Relaxed structures: Fd-3m YPt2(111) on Fm-3m Pt(111)

1 cell of YPt2(111) on 4 of Pt(111), with [01-1] along [10-1]; the film is strained by +3.1% and +3.1% in the plane and −1.9% along its normal. The learned potential PET-MAD placed the film on the substrate, for up to three pairs of terminations. DFT then relaxed up to 6 Å on each side of the interface, with the rest of the substrate held and the rest of the film rigid, and the same atoms of each slab alone.

The interface (36 Pt and 6 Y atoms), relaxed in r2SCAN+rVV10:
42
Lattice="5.5655 0 0 -2.7828 4.8199 0 0 0 38.4" pbc="T T F"
Pt 1.393 0.808 6.967
Pt 4.176 0.808 6.967
Pt 0.002 3.218 6.967
Pt 2.785 3.218 6.967
Pt 0.001 1.607 9.258
Pt 2.784 1.607 9.258
Pt -1.39 4.017 9.258
Pt 1.392 4.017 9.258
Pt 0 0 11.51
Pt 2.783 0 11.51
Pt -1.391 2.41 11.51
Pt 1.391 2.41 11.51
Pt 4.158 0.814 13.747
Pt 1.371 0.804 13.766
Pt -0.032 3.233 13.764
Pt 2.773 3.232 13.766
Pt -0.065 1.603 15.999
Pt 2.797 1.6 15.995
Pt 1.364 4.081 15.998
Pt -1.42 4.034 16.192
Pt 1.374 2.425 18.006
Pt 4.159 2.428 18.59
Pt -2.777 4.815 18.595
Pt -0.031 4.818 18.587
Y 1.352 2.385 20.552
Pt 4.153 0.798 20.751
Y -1.43 3.998 21.165
Pt -0.046 1.578 22.983
Pt 2.776 1.583 22.973
Pt 1.363 4.026 22.97
Y -1.406 4.003 24.547
Pt 1.367 2.405 25.108
Y 4.15 0.796 25.572
Pt 1.368 0.797 27.229
Pt -0.024 3.207 27.226
Pt 2.759 3.207 27.228
Y 4.15 0.797 28.91
Pt -1.412 4.006 29.336
Y 1.366 2.406 30.386
Pt 2.793 0.018 31.393
Pt 5.497 0.016 31.387
Pt 4.148 2.358 31.393

The strained slab of Fd-3m YPt2(111) alone (12 Pt and 6 Y atoms), relaxed in r2SCAN+rVV10:
18
Lattice="5.5655 0 0 -2.7828 4.8199 0 0 0 25.6" pbc="T T F"
Y 1.231 2.319 7.303
Pt 4.348 0.819 7.612
Y -1.58 3.917 8.47
Pt 2.663 1.56 9.716
Pt 1.196 3.955 9.783
Pt -0.109 1.512 9.965
Y -1.407 4.008 11.639
Pt 1.418 2.405 11.99
Y 4.15 0.803 12.479
Pt 1.368 0.804 14.136
Pt -0.024 3.213 14.133
Pt 2.759 3.213 14.135
Y 4.15 0.803 15.817
Pt -1.412 4.012 16.243
Y 1.366 2.413 17.293
Pt 2.793 0.025 18.3
Pt 5.497 0.022 18.294
Pt 4.149 2.364 18.3

The interface (36 Pt and 6 Y atoms), relaxed in r2SCAN+rVV10:
42
Lattice="5.5655 0 0 -2.7828 4.8199 0 0 0 38.4" pbc="T T F"
Pt 1.393 0.808 6.886
Pt 4.176 0.808 6.886
Pt 0.002 3.218 6.886
Pt 2.785 3.218 6.886
Pt 0.001 1.607 9.177
Pt 2.784 1.607 9.177
Pt -1.39 4.017 9.177
Pt 1.392 4.017 9.177
Pt 0 0 11.429
Pt 2.783 0 11.429
Pt -1.391 2.41 11.429
Pt 1.391 2.41 11.429
Pt 1.373 0.813 13.678
Pt 4.157 0.813 13.68
Pt -0.016 3.223 13.674
Pt 2.766 3.226 13.678
Pt -0.031 1.627 15.947
Pt 2.75 1.627 15.933
Pt -1.419 4.034 15.943
Pt 1.359 4.035 15.947
Pt 2.756 0 18.232
Pt 5.543 0.015 18.219
Pt -1.403 2.436 18.232
Pt 1.343 2.44 18.238
Pt 1.345 0.804 20.473
Pt 4.182 0.801 20.46
Pt 2.762 3.256 20.473
Y -0.021 3.228 21.38
Pt 2.773 1.614 22.564
Y 5.542 0.016 22.998
Pt 2.765 0.001 24.677
Pt -1.391 2.416 24.675
Pt 1.378 2.43 24.674
Y 5.551 0.011 26.306
Pt -0.012 3.222 26.812
Y 2.767 1.619 27.21
Pt -0.007 1.602 28.967
Pt -1.415 4.02 28.966
Pt 1.382 4.03 28.972
Y 2.775 1.619 30.429
Pt 2.778 4.819 31.215
Y -0.009 3.229 31.461

The strained slab of Fd-3m YPt2(111) alone (12 Pt and 6 Y atoms), relaxed in r2SCAN+rVV10:
18
Lattice="5.5655 0 0 -2.7828 4.8199 0 0 0 24" pbc="T T F"
Pt 4.231 0.777 6.549
Pt 1.38 0.777 6.559
Pt 2.804 3.245 6.56
Y 0.027 3.204 7.645
Pt 2.81 1.595 8.587
Y -2.769 4.818 9.053
Pt -1.378 2.41 10.699
Pt 1.399 2.412 10.678
Pt 0.01 4.816 10.7
Y -2.768 4.816 12.325
Pt 0.017 3.208 12.831
Y 2.796 1.605 13.23
Pt 0.023 1.587 14.986
Pt -1.386 4.005 14.985
Pt 1.411 4.016 14.991
Y 2.804 1.604 16.448
Pt -2.759 4.804 17.234
Y 0.02 3.214 17.48
